Relaxed surfaces of Ti3TaC4 (Pm-3m)

Miller indices refer to the conventional cell with roughly a = 4.4 Å. A slab's termination, or an adsorbate's site, needn't be the most stable one. Unless it was free, the lattice is the bulk crystal's, which may come from another functional.

A (100) slab (8 C, 2 Ta and 6 Ti atoms), relaxed in r2SCAN with the first 8 atoms held:
16
Lattice="4.3659 0 0 0 4.3659 0 0 0 21.4488" pbc="T T F"
C 2.183 0 6.157
C 0 2.183 6.157
Ta 0 0 6.312
Ti 2.183 2.183 6.305
C 0 0 8.383
Ti 2.183 0 8.383
Ti 0 2.183 8.383
C 2.183 2.183 8.383
Ta 0 0 10.547
C 2.183 0 10.57
C 0 2.183 10.57
Ti 2.183 2.183 10.552
Ti 2.183 0 12.658
Ti 0 2.183 12.658
C 2.183 2.183 12.746
C 0 0 12.771

A (100) slab (8 C, 2 Ta and 6 Ti atoms), relaxed in r2SCAN with the first 8 atoms held:
16
Lattice="4.3659 0 0 0 4.3659 0 0 0 21.4488" pbc="T T F"
C 0 0 6.172
C 2.183 2.183 6.196
Ti 2.183 0 6.286
Ti 0 2.183 6.286
Ta 0 0 8.383
C 2.183 0 8.383
C 0 2.183 8.383
Ti 2.183 2.183 8.383
Ti 2.183 0 10.534
Ti 0 2.183 10.534
C 0 0 10.588
C 2.183 2.183 10.577
Ta 0 0 12.639
Ti 2.183 2.183 12.64
C 2.183 0 12.787
C 0 2.183 12.787

A (100) slab with O added as an adsorbate (16 C, 1 O, 4 Ta and 12 Ti atoms), relaxed in r2SCAN with the first 16 atoms held:
33
Lattice="4.3659 4.3659 0 -4.3659 4.3659 0 0 0 21.4488" pbc="T T F"
C 0 2.183 6.157
C -2.183 4.366 6.157
C 2.183 4.366 6.157
C 0 6.549 6.157
Ta 0 0 6.312
Ti -2.183 2.183 6.305
Ti 2.183 2.183 6.305
Ta 0 4.366 6.312
C 0 0 8.383
C -2.183 2.183 8.383
Ti 0 2.183 8.383
C 2.183 2.183 8.383
Ti -2.183 4.366 8.383
C 0 4.366 8.383
Ti 2.183 4.366 8.383
Ti 0 6.549 8.383
Ti -2.17 2.17 10.545
Ti 2.17 2.196 10.523
Ta -0.001 4.366 10.54
Ta -0.006 0.006 10.559
C -0.001 2.193 10.571
C -2.184 4.365 10.567
C 2.173 4.367 10.571
C 0.001 6.55 10.567
Ti -2.203 4.434 12.632
Ti -0.068 6.568 12.632
Ti 0.007 2.203 12.701
C -4.311 4.311 12.724
Ti 2.163 4.359 12.701
C -2.235 2.235 12.849
C 2.158 2.208 12.759
C -0.001 4.367 12.78
O -1.604 1.604 13.884

A (100) slab with O added as an adsorbate (16 C, 1 O, 4 Ta and 12 Ti atoms), relaxed in r2SCAN with the first 16 atoms held:
33
Lattice="4.3659 4.3659 0 -4.3659 4.3659 0 0 0 21.4488" pbc="T T F"
C 0 2.183 6.157
C -2.183 4.366 6.157
C 2.183 4.366 6.157
C 0 6.549 6.157
Ta 0 0 6.312
Ti -2.183 2.183 6.305
Ti 2.183 2.183 6.305
Ta 0 4.366 6.312
C 0 0 8.383
C -2.183 2.183 8.383
Ti 0 2.183 8.383
C 2.183 2.183 8.383
Ti -2.183 4.366 8.383
C 0 4.366 8.383
Ti 2.183 4.366 8.383
Ti 0 6.549 8.383
Ta 0.002 0.003 10.536
Ti -2.168 2.183 10.523
Ta 0.002 4.362 10.536
C -0.002 2.183 10.568
Ti 2.167 2.183 10.612
C -2.178 4.357 10.572
C 2.188 4.375 10.572
C 0.006 6.549 10.568
Ti 0.084 6.549 12.618
C -2.151 2.183 12.737
Ti -0.008 2.183 12.692
Ti -2.174 4.322 12.662
Ti 2.192 4.41 12.662
C -2.144 6.549 12.706
C -0.008 4.393 12.775
C -0.008 8.705 12.775
O 1.663 2.183 13.929

A (100) slab with O added as an adsorbate (16 C, 1 O, 4 Ta and 12 Ti atoms), relaxed in r2SCAN with the first 16 atoms held:
33
Lattice="4.3659 4.3659 0 -4.3659 4.3659 0 0 0 21.4488" pbc="T T F"
C 0 2.183 6.157
C -2.183 4.366 6.157
C 2.183 4.366 6.157
C 0 6.549 6.157
Ta 0 0 6.312
Ti -2.183 2.183 6.305
Ti 2.183 2.183 6.305
Ta 0 4.366 6.312
C 0 0 8.383
C -2.183 2.183 8.383
Ti 0 2.183 8.383
C 2.183 2.183 8.383
Ti -2.183 4.366 8.383
C 0 4.366 8.383
Ti 2.183 4.366 8.383
Ti 0 6.549 8.383
Ta 0 0 10.527
Ti -2.183 2.183 10.526
Ta 0 4.366 10.527
C -0.011 2.183 10.571
Ti 2.183 2.183 10.639
C -2.183 4.355 10.571
C 2.183 4.377 10.571
C 0.011 6.549 10.571
C 2.183 2.183 12.636
C -2.183 2.183 12.72
Ti -0.049 2.183 12.656
Ti -2.183 4.316 12.656
Ti 2.183 4.415 12.656
Ti 0.049 6.549 12.656
C 0 0 12.794
C 0 4.366 12.794
O 2.183 2.183 13.951

A (100) slab with H added as an adsorbate (16 C, 1 H, 4 Ta and 12 Ti atoms), relaxed in r2SCAN with the first 16 atoms held:
33
Lattice="4.3659 4.3659 0 -4.3659 4.3659 0 0 0 21.4488" pbc="T T F"
C 0 2.183 6.157
C -2.183 4.366 6.157
C 2.183 4.366 6.157
C 0 6.549 6.157
Ta 0 0 6.312
Ti -2.183 2.183 6.305
Ti 2.183 2.183 6.305
Ta 0 4.366 6.312
C 0 0 8.383
C -2.183 2.183 8.383
Ti 0 2.183 8.383
C 2.183 2.183 8.383
Ti -2.183 4.366 8.383
C 0 4.366 8.383
Ti 2.183 4.366 8.383
Ti 0 6.549 8.383
Ta 0 0 10.537
Ti -2.182 2.184 10.513
Ti 2.183 2.183 10.539
Ta 0.001 4.367 10.538
C 0.004 2.184 10.576
C -2.182 4.37 10.576
C 2.184 4.363 10.577
C -0.003 6.55 10.577
Ti -0.039 2.184 12.637
Ti -2.182 4.327 12.637
Ti 2.184 4.408 12.639
Ti 0.042 6.55 12.639
C 0.003 0.003 12.776
C -2.18 2.186 12.754
C 2.188 2.188 12.809
C 0.002 4.368 12.776
H 2.146 2.146 13.927

A (100) slab with H added as an adsorbate (16 C, 1 H, 4 Ta and 12 Ti atoms), relaxed in r2SCAN with the first 16 atoms held:
33
Lattice="4.3659 4.3659 0 -4.3659 4.3659 0 0 0 21.4488" pbc="T T F"
C 0 0 6.172
C -2.183 2.183 6.196
C 2.183 2.183 6.196
C 0 4.366 6.172
Ti 0 2.183 6.286
Ti -2.183 4.366 6.286
Ti 2.183 4.366 6.286
Ti 0 6.549 6.286
Ta 0 0 8.383
Ti -2.183 2.183 8.383
C 0 2.183 8.383
Ti 2.183 2.183 8.383
C -2.183 4.366 8.383
Ta 0 4.366 8.383
C 2.183 4.366 8.383
C 0 6.549 8.383
Ti 0 2.184 10.522
Ti -2.183 4.366 10.529
Ti 2.183 4.366 10.529
Ti 0 6.548 10.515
C 0 0.005 10.59
C -2.176 2.183 10.584
C 2.175 2.183 10.584
C 0 4.361 10.589
Ta -0.001 4.409 12.623
Ti -2.154 6.549 12.624
Ti 2.154 6.549 12.623
Ta -0.001 8.689 12.623
C -2.183 4.367 12.786
C 2.183 4.367 12.786
C 0 6.55 12.802
C 0 2.184 12.9
H 0.001 2.161 14.021

A (100) slab with N added as an adsorbate (16 C, 1 N, 4 Ta and 12 Ti atoms), relaxed in r2SCAN with the first 16 atoms held:
33
Lattice="4.3659 4.3659 0 -4.3659 4.3659 0 0 0 21.4488" pbc="T T F"
C 0 2.183 6.157
C -2.183 4.366 6.157
C 2.183 4.366 6.157
C 0 6.549 6.157
Ta 0 0 6.312
Ti -2.183 2.183 6.305
Ti 2.183 2.183 6.305
Ta 0 4.366 6.312
C 0 0 8.383
C -2.183 2.183 8.383
Ti 0 2.183 8.383
C 2.183 2.183 8.383
Ti -2.183 4.366 8.383
C 0 4.366 8.383
Ti 2.183 4.366 8.383
Ti 0 6.549 8.383
Ti 2.169 2.197 10.513
Ta 0.001 4.365 10.535
Ta -0.005 0.005 10.557
Ti -2.172 2.172 10.55
C 0.002 2.191 10.566
C -2.183 4.366 10.569
C 2.175 4.364 10.566
C -0.001 6.549 10.569
Ti -2.187 4.444 12.634
Ti -0.078 6.552 12.634
Ti 0.044 2.207 12.692
Ti 2.159 4.321 12.692
C -2.197 2.197 12.805
C -4.294 4.294 12.754
C 0.011 4.355 12.766
C -2.182 6.547 12.77
N -1.632 1.632 13.825

A (100) slab with N added as an adsorbate (16 C, 1 N, 4 Ta and 12 Ti atoms), relaxed in r2SCAN with the first 16 atoms held:
33
Lattice="4.3659 4.3659 0 -4.3659 4.3659 0 0 0 21.4488" pbc="T T F"
C 0 2.183 6.157
C -2.183 4.366 6.157
C 2.183 4.366 6.157
C 0 6.549 6.157
Ta 0 0 6.312
Ti -2.183 2.183 6.305
Ti 2.183 2.183 6.305
Ta 0 4.366 6.312
C 0 0 8.383
C -2.183 2.183 8.383
Ti 0 2.183 8.383
C 2.183 2.183 8.383
Ti -2.183 4.366 8.383
C 0 4.366 8.383
Ti 2.183 4.366 8.383
Ti 0 6.549 8.383
Ta 0.005 0.006 10.543
Ti -2.163 2.183 10.52
Ta 0.005 4.36 10.543
C -0.007 2.183 10.55
Ti 2.171 2.183 10.566
C -2.178 4.355 10.575
C 2.187 4.377 10.575
C 0.006 6.549 10.565
Ti 0.094 6.549 12.634
Ti -0.03 2.183 12.692
Ti -2.186 4.308 12.658
Ti 2.18 4.423 12.658
C -2.148 6.549 12.71
C -2.178 2.183 12.752
C 4.325 4.331 12.767
C -0.041 4.4 12.767
N 1.691 2.183 13.874
